Relaxed crystal structures

HgWS2 (P-3m1), relaxed in r2SCAN+rVV10:
{"group": "P-3m1", "cell": {"a": 3.18, "c": 18.35}, "sites": [["Hg", "2d", "1/3", "2/3", 0.0779], ["W", "2d", "1/3", "2/3", 0.33], ["S", "2d", "1/3", "2/3", 0.7551], ["S", "2d", "1/3", "2/3", 0.585]]}

HgWS2 (P-6m2), relaxed in r2SCAN+rVV10:
{"group": "P-6m2", "cell": {"a": 3.182, "c": 27.325}, "sites": [["Hg", "1e", "2/3", "1/3", 0], ["Hg", "2h", "1/3", "2/3", 0.1025], ["S", "2i", "2/3", "1/3", 0.2146], ["W", "2h", "1/3", "2/3", 0.2718], ["S", "2i", "2/3", "1/3", 0.3288], ["S", "2h", "1/3", "2/3", 0.443], ["W", "1f", "2/3", "1/3", 0.5]]}

Hg3TaW2S6 (Amm2), relaxed in r2SCAN+rVV10:
{"group": "Amm2", "cell": {"a": 27.081, "b": 3.229, "c": 5.571}, "sites": [["Hg", "2a", 0, 0, 0], ["Hg", "4c", 0.1045, 0, 0.4628], ["Ta", "2b", 0.5, 0, 0.1113], ["W", "4c", 0.2718, 0, 0.7777], ["S", "4c", 0.2148, 0, 0.1112], ["S", "4c", 0.329, 0, 0.1113], ["S", "4c", 0.4414, 0, 0.7776]]}

HgTaSeS (Pc), relaxed in r2SCAN+rVV10:
{"group": "Pc", "cell": {"a": 9.256, "b": 3.364, "c": 5.85, "beta": 89.65}, "sites": [["Hg", "2a", 0, -0.0056, 0.06], ["Ta", "2a", 0.4822, 0.2475, 0.1774], ["S", "2a", 0.3186, 0.2537, -0.1544], ["Se", "2a", 0.6665, 0.2536, -0.1576]]}

HgWS2 (P-3m1), relaxed in r2SCAN+rVV10:
{"group": "P-3m1", "cell": {"a": 3.177, "c": 36.28}, "sites": [["Hg", "2d", "1/3", "2/3", 0.0385], ["Hg", "2c", 0, 0, 0.1158], ["S", "2d", "1/3", "2/3", 0.801], ["W", "2d", "1/3", "2/3", 0.242], ["S", "2d", "1/3", "2/3", 0.715], ["S", "2d", "1/3", "2/3", 0.371], ["W", "2d", "1/3", "2/3", 0.586], ["S", "2d", "1/3", "2/3", 0.457]]}

Hg2TaNbS4 (Pm), relaxed in r2SCAN+rVV10:
{"group": "Pm", "cell": {"a": 3.326, "b": 9.042, "c": 5.725, "beta": 90}, "sites": [["Hg", "1a", 0.007, 0, 0.045], ["Hg", "1a", 1.0015, 0, 0.5444], ["Nb", "1b", 0.2004, 0.5, 0.2966], ["Ta", "1b", 0.7045, 0.5, 0.7831], ["S", "2c", 0.2055, 0.3303, 0.956], ["S", "2c", 0.6992, 0.3252, 0.4571]]}

Hg3TaW2S6 (P-62m), relaxed in r2SCAN+rVV10:
{"group": "P-62m", "cell": {"a": 5.548, "c": 9.041}, "sites": [["Hg", "3f", 0.6668, 0, 0], ["Ta", "1b", 0, 0, 0.5], ["W", "2d", "1/3", "2/3", 0.5], ["S", "6i", 0.3388, 0, 0.327]]}

Hg3TaW2S6 (Pmc21), relaxed in r2SCAN+rVV10:
{"group": "Pmc2_1", "cell": {"a": 9.185, "b": 9.647, "c": 5.575}, "sites": [["Hg", "2a", 0, -0.0006, 0.0811], ["Hg", "2a", 0, 0.3331, 0.08], ["Hg", "2a", 0, 0.6671, 0.0801], ["Ta", "2b", 0.5, 0.7491, 0.3234], ["W", "2b", 0.5, 0.0825, 0.3233], ["W", "2b", 0.5, 0.416, 0.3235], ["S", "4c", 0.3307, 0.0816, -0.0073], ["S", "4c", 0.3305, 0.4203, -0.007], ["S", "4c", 0.3307, 0.7508, 0.9848]]}
